Relaxed surfaces of AlNbO4 (C2/m)

Miller indices refer to the conventional cell with roughly a = 12.2 Å, b = 3.8 Å, c = 6.5 Å, beta = 107.8°. A slab's termination, or an adsorbate's site, needn't be the most stable one. Unless it was free, the lattice is the bulk crystal's, which may come from another functional.

A (001) slab (4 Al, 4 Nb and 16 O atoms), relaxed in r2SCAN:
24
Lattice="3.7663 0 0 -1.8832 6.0675 0 0 0 25.4267" pbc="T T F"
O 0 0.05 7.326
O 0 3.88 7.448
O 1.883 2.326 7.575
Al 1.883 4.308 7.696
Nb 0 1.795 7.962
O 1.883 4.403 9.495
O 0 1.67 9.752
Nb 1.883 4.267 11.277
O 0 3.746 11.469
Al 0 1.812 11.601
O 1.883 2.16 11.834
O 1.883 6.049 11.864
O 0 1.929 13.593
O 1.883 4.108 13.563
Al 1.883 2.277 13.826
O 1.883 0.343 13.957
Nb 1.883 5.89 14.15
O 1.883 2.419 15.675
O 1.883 5.754 15.932
Nb 1.883 2.294 17.465
Al 1.883 5.849 17.73
O 0 1.763 17.852
O 1.883 0.21 17.978
O 1.883 4.04 18.1

A (40-1) slab (8 Al, 8 Nb and 32 O atoms), relaxed in r2SCAN:
48
Lattice="3.7663 0 0 1.8832 12.5253 0 0 0 25.9428" pbc="T T F"
O 3.766 5.402 7.323
O 1.883 3.301 7.386
Nb 1.883 5.481 7.895
O 1.883 7.305 8.174
O 3.766 9.494 8.192
O 1.883 0.493 8.319
Al 1.883 9.059 8.595
Al 3.766 11.247 8.653
Nb 1.883 2.27 8.844
O 1.883 11.032 8.838
O 3.766 2.387 9.466
O 1.883 4.737 9.562
O 1.883 8.978 10.434
O 3.766 11.138 10.51
Nb 1.883 11.221 11.048
O 1.883 2.579 11.087
O 3.766 0.454 11.368
Al 3.766 2.303 11.388
Al 1.883 4.509 11.374
O 1.883 6.344 11.641
O 3.766 4.246 11.683
Nb 1.883 8.072 12.086
O 3.766 8.218 12.621
O 1.883 10.324 12.672
O 3.766 2.201 13.271
O 1.883 4.307 13.321
Nb 3.766 4.453 13.857
O 3.766 6.181 14.302
O 1.883 8.28 14.26
Al 3.766 8.016 14.569
Al 1.883 10.222 14.555
O 1.883 12.071 14.575
Nb 3.766 1.304 14.894
O 3.766 9.946 14.856
O 1.883 1.387 15.433
O 3.766 3.547 15.509
O 3.766 7.788 16.381
O 1.883 10.138 16.477
O 3.766 1.493 17.105
Nb 3.766 10.256 17.099
Al 1.883 1.279 17.29
Al 3.766 3.466 17.348
O 3.766 12.032 17.624
O 1.883 3.031 17.751
O 3.766 5.22 17.768
Nb 3.766 7.044 18.048
O 1.883 7.123 18.62
O 3.766 9.225 18.556

A (110) slab (6 Al, 6 Nb and 24 O atoms), relaxed in r2SCAN:
36
Lattice="6.3531 0 0 -1.8892 6.2008 0 0 0 24.5026" pbc="T T F"
O 1.1 4.486 7.372
O 2.792 2.361 7.839
O 2.954 6.173 7.985
Al 2.773 4.295 8.081
O 4.577 3.984 8.158
Nb 4.559 1.715 8.427
O 0.003 2.288 8.82
Nb -0.034 4.538 8.806
O 1.68 0.125 9.123
Al 1.712 1.915 9.393
O 1.93 3.909 9.663
O 3.758 1.629 10.075
O -0.213 4.135 10.861
O 1.543 1.965 11.309
Al 1.615 3.932 11.522
O 1.748 5.732 11.85
O 3.374 3.623 11.997
Nb 3.498 1.307 12.051
O 5.21 1.898 12.505
Nb -1.267 4.213 12.451
O -1.406 5.989 12.652
Al 0.616 1.588 12.981
O 0.688 3.556 13.194
O 2.444 1.386 13.641
O 4.826 3.892 14.428
O 0.301 1.612 14.839
Al 0.519 3.606 15.109
O 0.551 5.395 15.38
Nb 2.265 0.983 15.697
O 2.228 3.233 15.682
Nb 4.025 3.805 16.076
O 4.007 1.536 16.345
Al 5.811 1.225 16.422
O 3.741 5.549 16.517
O -0.561 3.16 16.664
O 1.131 1.035 17.13

A (010) slab (12 Al, 12 Nb and 48 O atoms), relaxed in r2SCAN:
72
Lattice="6.4822 0 0 -2.7791 11.5562 0 0 0 24.1958" pbc="T T F"
O 4.284 0.671 7.076
O -0.581 10.886 7.076
O 0.38 1.6 7.19
O 3.323 9.956 7.19
O -0.693 3.95 7.351
O 4.397 7.606 7.351
Nb 2.137 1.237 7.527
Al 5.138 2.251 7.526
O 3.259 2.838 7.494
O 0.444 8.719 7.494
Al -1.435 9.305 7.526
Nb 1.566 10.319 7.527
Nb -0.291 4.518 9.048
Nb 3.994 7.038 9.048
O 1.46 4.011 9.208
O 3.985 5.121 9.165
O -0.282 6.435 9.165
O 2.243 7.545 9.208
O 2.276 1.239 9.337
O 5.005 2.607 9.312
Al 3.191 3.516 9.288
Al 0.513 8.04 9.288
O -1.301 8.949 9.312
O 1.427 10.317 9.337
O -0.618 4.101 11.045
O 4.321 7.455 11.045
O 3.262 2.981 11.113
O 0.441 8.575 11.113
Al 5.14 2.326 11.169
Al -1.437 9.23 11.169
Nb 2.072 1.175 11.345
O 0.335 1.602 11.268
O 3.368 9.955 11.268
Nb 1.631 10.381 11.345
O 4.335 0.684 11.351
O -0.632 10.872 11.351
O 3.998 5.094 12.845
O -0.295 6.462 12.845
O 1.516 4.176 12.928
Nb -0.221 4.603 12.851
Nb 3.924 6.953 12.851
O 2.187 7.38 12.928
Al 3.194 3.452 13.026
Al 0.509 8.104 13.026
O 5.072 2.797 13.083
O -1.369 8.759 13.083
O 2.469 1.677 13.151
O 1.234 9.879 13.151
Al 5.143 2.262 14.908
O 3.329 3.171 14.884
O -0.424 4.539 14.859
O 4.128 7.017 14.859
O 0.374 8.385 14.884
Al -1.44 9.295 14.908
O 4.348 0.657 15.031
O 0.392 1.767 14.988
O 3.311 9.789 14.988
O -0.645 10.899 15.031
Nb 2.142 1.26 15.148
Nb 1.561 10.296 15.148
O 5.075 2.941 16.702
Al 3.196 3.527 16.67
Nb -0.286 4.541 16.668
Nb 3.989 7.015 16.668
Al 0.508 8.029 16.67
O -1.371 8.616 16.702
O 2.545 1.828 16.845
O 1.158 9.728 16.845
O 1.471 4.178 17.006
O 2.232 7.378 17.006
O 4.05 5.107 17.12
O -0.346 6.449 17.12
